Relaxed structures: K2Ag2TiSe4

In K2Ag2TiSe4, one K atom in 8 was replaced by Ca, Sr or Ba. All runs used one cell of 36 atoms, in which the atoms and the lattice relaxed.

Ca substituting for K in K2Ag2TiSe4 (C222), 1 in 8, spin-polarized, relaxed in HSE06:
36
Lattice="3.3689 6.9144 6.1394 -3.3689 -6.9144 6.1394 12.366 0.5035 0" pbc="T T T"
Ti 2.967 0.11 0.024
Ti 9.193 0.357 0.036
Se 1.72 -1.401 1.431
Se 7.821 -1.11 1.381
Se 10.516 1.876 1.374
Ag 3.07 0.216 3.08
Ag 9.224 0.321 3.099
K 1.582 -3.229 4.487
K 7.415 -3.182 4.487
K 4.7 3.589 4.575
K 11.034 3.829 4.575
Se 4.519 -1.278 4.768
Se 10.848 -1.058 4.763
Se 1.77 1.621 4.896
Se 7.913 1.775 4.865
Se 7.822 5.643 4.865
Se 13.965 5.797 4.896
Ag 2.689 -6.506 6.186
Ag 0.079 0.042 6.174
Ti 3.173 0.147 6.175
Ag 6.308 0.095 6.186
Ti 9.399 0.393 6.163
Ag 15.656 7.376 6.174
Ca -1.684 -3.457 6.925
Se 0.77 -5.01 7.439
Se 8.227 -1.401 7.439
Se 1.85 -1.372 7.514
Se 4.545 1.613 7.52
Se 10.646 1.904 7.571
K 7.867 3.709 7.679
K 4.499 -3.205 7.773
K 1.684 3.457 7.817
Ag 3.142 0.183 9.238
Ag 9.296 0.287 9.219
Se 1.518 1.561 10.902
Se 7.847 1.781 10.907

Ca substituting for K in K2Ag2TiSe4 (C222), 1 in 8, spin-polarized, relaxed in PBEsol:
36
Lattice="3.1682 6.6978 5.9898 -3.1682 -6.6978 5.9898 12.0072 0.3044 0" pbc="T T T"
Ti 8.951 0.214 0.026
Se 1.623 -1.459 1.407
Se 7.568 -1.244 1.381
Se 10.306 1.728 1.371
Ag 2.982 0.112 3.002
Ag 8.984 0.194 3.018
K 1.522 -3.251 4.375
K 7.317 -3.143 4.375
K 4.54 3.434 4.43
K 10.636 3.568 4.43
Se -1.659 -5.153 4.644
Se 4.4 -1.367 4.628
Se 10.498 -1.241 4.644
Se 1.673 1.578 4.696
Se 7.644 1.656 4.7
Se 7.532 5.346 4.7
Se 13.502 5.425 4.696
Ag 2.739 -6.408 6.045
Ag 0.053 0.037 6.004
Ag 6.1 0.015 6.045
Ti 3.056 0.09 6.016
Ti 9.096 0.261 6.015
Ti 6.079 6.741 6.015
Ag 15.122 6.965 6.004
Ca -1.584 -3.349 6.913
Se 0.933 -4.916 7.314
Se 7.906 -1.478 7.314
Se 1.701 -1.423 7.361
Se 4.439 1.548 7.371
Se 10.384 1.763 7.397
K 4.419 -3.197 7.571
K 1.584 3.349 7.586
K 7.588 3.501 7.552
Ag 3.023 0.11 9.008
Ag 9.026 0.193 8.992
Se 7.607 1.672 10.618

Ca substituting for K in K2Ag2TiSe4 (C222), 1 in 8, spin-polarized, relaxed in r2SCAN:
36
Lattice="3.2748 6.8539 6.0786 -3.2748 -6.8539 6.0786 12.2219 0.4011 0" pbc="T T T"
Ti 2.941 0.07 0.025
Ti 9.092 0.283 0.031
Se 1.67 -1.445 1.424
Se 7.708 -1.19 1.383
Se 10.435 1.803 1.378
Ag 3.039 0.154 3.046
Ag 9.124 0.245 3.066
K 1.555 -3.276 4.429
K 7.392 -3.177 4.429
K 4.637 3.537 4.501
K 10.86 3.718 4.501
Se 4.478 -1.335 4.71
Se 10.713 -1.161 4.71
Se 1.734 1.608 4.806
Se 7.799 1.722 4.793
Se 7.697 5.533 4.793
Se 13.762 5.647 4.806
Ag 2.717 -6.494 6.141
Ag 0.071 0.044 6.1
Ag 6.23 0.041 6.141
Ti 3.13 0.118 6.11
Ti 9.281 0.331 6.104
Ag 15.426 7.211 6.1
Ca -1.637 -3.427 6.926
Se 0.846 -4.994 7.395
Se 8.101 -1.458 7.395
Se 1.787 -1.402 7.457
Se 4.514 1.592 7.462
Se 10.551 1.846 7.503
K 7.748 3.627 7.643
K 4.474 -3.226 7.71
K 1.637 3.427 7.73
Ag 3.098 0.156 9.145
Ag 9.183 0.247 9.125
Se 1.509 1.562 10.789
Se 7.744 1.736 10.788

Sr substituting for K in K2Ag2TiSe4 (C222), 1 in 8, spin-polarized, relaxed in HSE06:
36
Lattice="3.2259 6.8403 6.1291 -3.2259 -6.8403 6.1291 12.3189 0.2651 0" pbc="T T T"
Ti 9.22 0.19 0.01
Se 1.722 -1.477 1.389
Se 7.856 -1.271 1.359
Se 10.568 1.689 1.353
Ag 3.07 0.097 3.065
Ag 9.247 0.173 3.085
K 1.543 -3.348 4.491
K 7.55 -3.227 4.491
K 4.718 3.453 4.586
K 10.827 3.653 4.586
Se -1.602 -5.267 4.804
Se 4.646 -5.182 4.782
Se 4.447 -1.393 4.782
Se 10.695 -1.308 4.804
Se 1.742 1.569 4.811
Se 7.861 1.632 4.808
Se 7.684 5.474 4.808
Se 13.803 5.536 4.811
Ag 0.025 0.044 6.118
Ti 3.099 0.075 6.139
Ti 9.296 0.233 6.149
Ti 6.249 6.873 6.149
Ag 15.52 7.061 6.118
Ag 2.873 -6.594 6.171
Ag 6.22 0.019 6.171
Sr -1.613 -3.42 7.289
Se 1.035 -5.102 7.475
Se 8.057 -1.473 7.475
Se 1.751 -1.424 7.482
Se 4.463 1.536 7.489
Se 10.597 1.742 7.518
K 4.546 -3.288 7.728
K 1.613 3.42 7.746
K 7.772 3.553 7.679
Ag 3.072 0.092 9.214
Ag 9.248 0.168 9.194

Sr substituting for K in K2Ag2TiSe4 (C222), 1 in 8, spin-polarized, relaxed in PBEsol:
36
Lattice="3.0701 6.6546 5.9723 -3.0701 -6.6546 5.9723 12.0015 0.1277 0" pbc="T T T"
Se 10.389 1.585 1.349
Se 7.633 -1.372 1.362
Ag 2.994 0.03 2.982
Ag 9.036 0.089 3.001
K 1.518 -3.317 4.376
K 7.413 -3.21 4.376
K 4.564 3.329 4.439
K 10.508 3.453 4.439
Se 4.584 -5.072 4.636
Se 4.348 -1.455 4.636
Se 1.649 1.549 4.608
Se 7.62 1.549 4.639
Se 13.423 5.234 4.608
Se -1.473 -5.105 4.673
Se 10.405 -1.421 4.673
Ag 12.006 0.182 5.949
Ag 3.066 6.601 5.949
Ag 2.901 -6.508 6.01
Ti 2.993 0.043 5.977
Ag 6.031 -0.019 6.01
Ti 9.029 0.139 5.989
Ti 6.043 6.643 5.989
Ti 12.078 6.739 5.977
Se 1.161 -5.013 7.321
Sr -1.535 -3.327 7.261
Se 1.613 -1.458 7.322
Se 7.77 -1.513 7.321
Se 4.369 1.499 7.334
Se 10.358 1.641 7.339
Se 4.714 5.141 7.339
K 4.466 -3.263 7.539
K 1.535 3.327 7.54
K 7.536 3.391 7.532
Ag 2.965 0.039 8.974
Ag 9.008 0.098 8.954
Se 4.381 -1.421 10.611

Sr substituting for K in K2Ag2TiSe4 (C222), 1 in 8, spin-polarized, relaxed in r2SCAN:
36
Lattice="3.1441 6.7962 6.0632 -3.1441 -6.7962 6.0632 12.1873 0.178 0" pbc="T T T"
Se 7.762 -1.342 1.364
Se 10.511 1.627 1.353
Ag 3.046 0.046 3.028
Ag 9.168 0.115 3.05
K 1.532 -3.372 4.435
K 7.511 -3.246 4.435
K 4.657 3.406 4.514
K 10.674 3.568 4.514
Se 4.637 -5.173 4.722
Se 4.406 -1.445 4.722
Se 1.705 1.568 4.709
Se 7.752 1.587 4.729
Se 13.626 5.406 4.709
Se -1.53 -5.225 4.751
Se 10.573 -1.393 4.751
Ag 12.201 0.239 6.034
Ag 3.13 6.735 6.034
Ag 2.904 -6.602 6.112
Ag 6.139 -0.016 6.112
Ti 3.051 0.053 6.068
Ti 9.182 0.18 6.083
Ti 6.149 6.794 6.083
Ti 12.28 6.921 6.068
Sr -1.572 -3.398 7.308
Se 1.113 -5.101 7.419
Se 7.931 -1.517 7.419
Se 1.677 -1.449 7.416
Se 4.425 1.52 7.427
Se 10.505 1.694 7.444
Se 4.827 5.28 7.444
K 7.666 3.487 7.633
K 4.522 -3.309 7.661
K 1.572 3.398 7.666
Ag 3.019 0.063 9.114
Ag 9.142 0.132 9.091
Se 4.435 -1.409 10.792

Ba substituting for K in K2Ag2TiSe4 (C222), 1 in 8, spin-polarized, relaxed in HSE06:
36
Lattice="3.1194 6.7936 6.127 -3.1194 -6.7936 6.127 12.3256 0.0686 0" pbc="T T T"
Se 10.638 1.523 1.339
Se 7.899 -1.404 1.35
Ag 3.092 0.012 3.054
Ag 9.288 0.045 3.081
K 1.554 -3.403 4.506
K 7.652 -3.322 4.506
K 4.76 3.323 4.602
K 10.685 3.54 4.602
Se -1.422 -5.236 4.821
Se 4.797 -5.246 4.798
Se 4.41 -1.479 4.798
Se 10.628 -1.489 4.821
Se 1.746 1.529 4.762
Se 7.853 1.512 4.773
Se 13.699 5.333 4.762
Ti 3.065 0.019 6.125
Ti 9.256 0.096 6.139
Ag 12.316 0.122 6.086
Ag 3.129 6.74 6.086
Ti 6.189 6.766 6.139
Ti 12.38 6.843 6.125
Ag 3.027 -6.68 6.166
Ag 6.179 -0.046 6.166
Se 1.243 -5.184 7.488
Se 1.688 -1.454 7.466
Se 7.963 -1.541 7.488
Se 4.427 1.472 7.477
Se 10.595 1.596 7.487
Se 4.85 5.267 7.487
Ba -1.56 -3.397 7.555
K 4.603 -3.363 7.711
K 1.56 3.397 7.711
K 7.723 3.431 7.681
Ag 3.037 0.024 9.208
Ag 9.233 0.056 9.181
Se 4.472 -1.443 10.9

Ba substituting for K in K2Ag2TiSe4 (C222), 1 in 8, spin-polarized, relaxed in PBEsol:
36
Lattice="3.0001 6.6252 5.9709 -3.0001 -6.6252 5.9709 12.0283 -0.0126 0" pbc="T T T"
Se 7.684 -1.475 1.352
Ag 3.003 -0.018 2.98
Ag 9.065 0.011 2.99
K 1.564 -3.366 4.371
K 7.464 -3.272 4.371
K 4.588 3.246 4.465
K 10.441 3.366 4.465
Se 4.691 -5.123 4.64
Se 4.338 -1.515 4.64
Se 1.643 1.511 4.593
Se 7.639 1.47 4.622
Se -1.348 -5.106 4.664
Se 10.376 -1.531 4.664
Ag 3.023 -6.595 5.99
Ti 6.053 -6.63 5.968
Ti 2.975 -0.008 5.968
Ag 6.005 -0.043 5.99
Ti 9.015 0.024 5.979
Ag 12.009 0.027 5.956
Ag 3.02 6.585 5.956
Ti 6.014 6.588 5.979
Se 1.332 -5.099 7.326
Se 7.446 -5.134 7.312
Se 1.582 -1.504 7.312
Se 7.697 -1.539 7.326
Se 4.345 1.462 7.323
Se 10.369 1.525 7.313
Se 4.659 5.088 7.313
Ba -1.5 -3.313 7.46
K 4.514 -3.319 7.524
K 1.5 3.313 7.517
K 7.514 3.306 7.527
Ag 2.964 -0.023 8.961
Ag 9.026 0.005 8.951
Se 4.389 -1.482 10.593
Se 10.385 -1.523 10.564

Ba substituting for K in K2Ag2TiSe4 (C222), 1 in 8, spin-polarized, relaxed in r2SCAN:
36
Lattice="3.0604 6.7636 6.0674 -3.0604 -6.7636 6.0674 12.2144 0.0121 0" pbc="T T T"
Se 10.576 1.498 1.34
Se 7.813 -1.454 1.36
Ag 3.067 -0.013 3.024
Ag 9.212 0.019 3.046
K 1.563 -3.421 4.448
K 7.591 -3.33 4.448
K 4.696 3.298 4.536
K 10.579 3.477 4.536
Se 4.768 -5.238 4.736
Se 4.386 -1.513 4.736
Se 1.71 1.529 4.687
Se 7.762 1.493 4.706
Se -1.379 -5.22 4.756
Se 10.533 -1.531 4.756
Ag 12.2 0.068 6.027
Ag 3.074 6.708 6.027
Ag 3.042 -6.695 6.104
Ag 6.112 -0.057 6.104
Ti 3.031 0.004 6.065
Ti 9.164 0.065 6.076
Ti 6.111 6.711 6.076
Se 1.299 -5.188 7.429
Se 7.855 -1.563 7.429
Se 1.638 -1.486 7.407
Se 4.401 1.466 7.427
Se 10.52 1.562 7.427
Se 4.755 5.214 7.427
Ba -1.53 -3.382 7.539
K 4.577 -3.376 7.649
K 7.637 3.388 7.643
K 1.53 3.382 7.653
Ag 3.003 -0.007 9.114
Ag 9.147 0.026 9.092
Se 4.452 -1.481 10.773
Se 10.504 -1.517 10.755
Ti 9.183 0.008 12.132
